Relaxed point defects in HfZrN2 (P63/mmc)

Each is one defect in a periodic cell, named by the atoms that it adds and removes. Nearby atoms may have rearranged, and its site needn't be the most stable one. Unless it was free, the lattice is the bulk crystal's, which may come from another functional.

One interstitial H atom (HHf14N28Zr14), relaxed in r2SCAN with the lattice free:
57
Lattice="6.3876 5.5319 0 1.5969 -8.2978 0 0 0 -10.7982" pbc="T T T"
N 1.599 -6.446 -9.56
N 6.381 -3.689 -9.56
N 1.603 -0.926 -9.56
N 3.194 -3.687 -9.548
N 4.797 -0.926 -9.548
N 3.187 1.843 -9.548
N 6.39 1.852 -9.548
Zr 1.602 -4.609 -8.091
Zr 4.789 -4.605 -8.091
Zr 3.192 -1.847 -8.091
Zr 6.359 -1.825 -8.091
H 0 0.001 -8.091
Zr 1.627 0.939 -8.091
Zr 4.791 0.923 -8.091
Zr 6.387 3.654 -8.091
N 1.599 -6.446 -6.623
N 3.194 -3.687 -6.635
N 6.381 -3.689 -6.623
N 1.603 -0.926 -6.623
N 4.797 -0.926 -6.634
N 3.187 1.843 -6.634
N 6.39 1.852 -6.634
Hf 3.194 -5.524 -5.38
Hf 1.603 -2.769 -5.38
Hf 4.785 -2.768 -5.38
Hf 3.2 -0.002 -5.384
Hf 6.388 0.007 -5.384
Hf 4.786 2.763 -5.384
Hf 0 0.001 -5.348
N 1.596 -4.61 -4.144
N 4.792 -4.61 -4.144
N 3.194 -1.842 -4.144
N 6.386 -1.841 -4.144
N 1.6 0.924 -4.144
N 4.791 0.923 -4.144
N 6.388 3.686 -4.144
Zr 1.596 -6.451 -2.692
Zr 3.194 -3.687 -2.692
Zr 6.387 -3.689 -2.692
Zr 1.599 -0.921 -2.692
Zr 4.792 -0.921 -2.692
Zr 3.194 1.844 -2.692
Zr 6.387 1.845 -2.692
N 1.596 -4.61 -1.241
N 4.792 -4.61 -1.241
N 3.194 -1.842 -1.241
N 6.386 -1.841 -1.241
N 1.6 0.924 -1.241
N 4.791 0.923 -1.241
N 6.388 3.686 -1.241
Hf 3.194 -5.524 -0.004
Hf 1.603 -2.769 -0.004
Hf 4.785 -2.768 -0.004
Hf 0 0.001 -0.036
Hf 3.2 -0.002 -0.001
Hf 6.388 0.007 -0.001
Hf 4.786 2.763 -0.001
